Relaxed structures: C2/m HgCdO2(100) on Pmc21 ScAlN2(010) [wurtzite (10-10)]

3 cells of HgCdO2(100) on 4 of ScAlN2(010), with [010] along [100]; the film is strained by +1.7% and −4.1% in the plane and +1.1% along its normal. The learned potential PET-MAD placed the film on the substrate, for up to three pairs of terminations. DFT then relaxed up to 6 Å on each side of the interface, with the rest of the substrate held and the rest of the film rigid, and the same atoms of each slab alone.

The strained slab of C2/m HgCdO2(100) alone (24 Cd, 24 Hg and 48 O atoms), relaxed in r2SCAN+rVV10:
96
Lattice="3.3217 0 0 0 19.7355 0 0 0 35.84" pbc="T T F"
O 1.386 0.434 7.071
O 1.384 7.013 7.071
O 1.384 13.591 7.071
Hg 1.385 5.13 7.632
Hg 1.384 11.709 7.632
Hg 1.385 18.287 7.632
Cd 3.047 1.724 7.731
Cd 3.045 8.302 7.731
Cd 3.045 14.881 7.731
O 1.386 3.222 8.188
O 1.384 9.801 8.188
O 1.384 16.379 8.188
O 3.044 1.387 9.972
O 3.042 7.965 9.972
O 3.043 14.544 9.972
Cd 1.383 2.829 10.532
Cd 1.381 9.408 10.532
Cd 1.382 15.986 10.532
Hg 3.043 6.11 10.625
Hg 3.042 12.689 10.625
Hg 3.043 19.267 10.625
O 3.043 4.239 11.253
O 3.042 10.818 11.253
O 3.042 17.396 11.253
O 1.381 2.231 12.731
O 1.381 8.81 12.731
O 1.381 15.388 12.731
Hg 1.377 0.417 13.503
Cd 3.039 3.704 13.501
Hg 1.377 6.996 13.503
Cd 3.039 10.283 13.501
Hg 1.377 13.574 13.503
Cd 3.039 16.861 13.501
O 1.375 5.178 14.269
O 1.375 11.757 14.269
O 1.375 18.335 14.269
O 3.042 2.996 15.677
O 3.042 9.575 15.677
O 3.042 16.153 15.677
Hg 3.038 1.182 16.449
Cd 1.378 4.469 16.447
Hg 3.038 7.76 16.449
Cd 1.378 11.048 16.447
Hg 3.038 14.339 16.449
Cd 1.378 17.626 16.447
O 3.036 5.943 17.215
O 3.036 12.522 17.215
O 3.036 19.1 17.215
O 1.381 3.761 18.623
O 1.381 10.339 18.623
O 1.381 16.918 18.623
Hg 1.377 1.947 19.395
Cd 3.039 5.234 19.393
Hg 1.377 8.525 19.395
Cd 3.039 11.813 19.393
Hg 1.377 15.104 19.395
Cd 3.039 18.391 19.393
O 1.375 0.129 20.161
O 1.375 6.708 20.161
O 1.375 13.286 20.161
O 3.042 4.526 21.569
O 3.042 11.104 21.569
O 3.042 17.683 21.569
Hg 3.038 2.712 22.342
Cd 1.378 5.999 22.339
Hg 3.038 9.29 22.342
Cd 1.378 12.577 22.339
Hg 3.038 15.868 22.342
Cd 1.378 19.156 22.339
O 3.036 0.894 23.107
O 3.036 7.473 23.107
O 3.036 14.051 23.107
O 1.382 5.469 24.591
O 1.382 12.048 24.591
O 1.382 18.626 24.591
Hg 1.381 3.605 25.217
Hg 1.381 10.184 25.217
Hg 1.381 16.762 25.217
Cd 3.041 0.307 25.314
Cd 3.041 6.885 25.314
Cd 3.041 13.464 25.314
O 1.38 1.755 25.866
O 1.38 8.333 25.866
O 1.38 14.912 25.866
O 3.046 6.501 27.655
O 3.046 13.079 27.655
O 3.046 19.658 27.655
Cd 1.384 1.423 28.11
Cd 1.384 8.002 28.11
Cd 1.384 14.581 28.11
Hg 3.046 4.602 28.218
Hg 3.046 11.18 28.218
Hg 3.046 17.759 28.218
O 3.045 2.717 28.756
O 3.045 9.295 28.756
O 3.045 15.874 28.756
